Relaxed crystal structures

BeHCl (Cmc21), relaxed in r2SCAN+rVV10:
{"group": "Cmc2_1", "cell": {"a": 3.268, "b": 12.692, "c": 4.108}, "sites": [["Be", "4a", 0, 0.0598, 0], ["H", "4a", 0, 0.0404, 0.3435], ["Cl", "4a", 0, 0.3522, 0.3951]]}

BeHF (Cmc21), relaxed in r2SCAN+rVV10:
{"group": "Cmc2_1", "cell": {"a": 2.651, "b": 9.695, "c": 4.057}, "sites": [["Be", "4a", 0, 0.082, 0], ["H", "4a", 0, 0.0535, 0.3514], ["F", "4a", 0, 0.341, 0.4215]]}

BeHF (C2/m), relaxed in r2SCAN+rVV10:
{"group": "C2/m", "cell": {"a": 4.427, "b": 8.355, "c": 6.697, "beta": 102.67}, "sites": [["Be", "8j", 0.0759, 0.1687, 0.2368], ["H", "8j", 0.3025, 0.2908, 0.3128], ["F", "4g", 0, 0.1615, 0], ["F", "4i", 0.1836, 0, 0.3189]]}

BeHF (P21/c), relaxed in r2SCAN+rVV10:
{"group": "P2_1/c", "cell": {"a": 4.338, "b": 4.671, "c": 7.152, "beta": 127.23}, "sites": [["Be", "4e", 0.0001, 0.07, 0.1342], ["H", "4e", 0.3069, 0.0463, 0.1017], ["F", "4e", -0.0797, 0.38, 0.1652]]}

BeHF (Pmna), relaxed in r2SCAN+rVV10:
{"group": "Pmna", "cell": {"a": 5.074, "b": 4.317, "c": 6.255}, "sites": [["Be", "4h", 0, 0.132, 0.1336], ["H", "4h", 0, 0.2086, -0.0972], ["F", "4g", 0.25, 0.2389, 0.25]]}

BeHF (C2/m), relaxed in r2SCAN+rVV10:
{"group": "C2/m", "cell": {"a": 15.805, "b": 5.076, "c": 6.919, "beta": 93.13}, "sites": [["Be", "4i", -0.1134, 0, 0.152], ["Be", "4i", -0.2291, 0, 0.2503], ["Be", "4i", -0.3457, 0, 0.3436], ["Be", "4i", 0.0677, 0, 0.276], ["H", "8j", -0.1736, 0.2143, 0.205], ["H", "4i", -0.2593, 0, 0.4429], ["H", "4i", -0.3105, 0, 0.1456], ["F", "4i", -0.0304, 0, 0.2774], ["F", "4i", 0.0938, 0, 0.0626], ["F", "8j", 0.1019, 0.2519, 0.3783]]}

BeHCl (P21/c), relaxed in r2SCAN+rVV10:
{"group": "P2_1/c", "cell": {"a": 4.192, "b": 5.332, "c": 7.802, "beta": 92.19}, "sites": [["Be", "4e", -0.0009, 0.0561, -0.1218], ["H", "4e", 0.2153, -0.1027, -0.0192], ["Cl", "4e", 0.2323, 0.371, -0.1868]]}

BeHF (Cmcm), relaxed in r2SCAN+rVV10:
{"group": "Cmcm", "cell": {"a": 10.321, "b": 7.038, "c": 5.124}, "sites": [["Be", "4c", 0, 0.1223, 0.25], ["Be", "8g", 0.1247, 0.4352, 0.25], ["H", "4c", 0, 0.5352, 0.25], ["H", "8g", 0.1182, 0.2322, 0.25], ["F", "4a", 0, 0, 0], ["F", "8e", 0.1963, 0.5, 0]]}
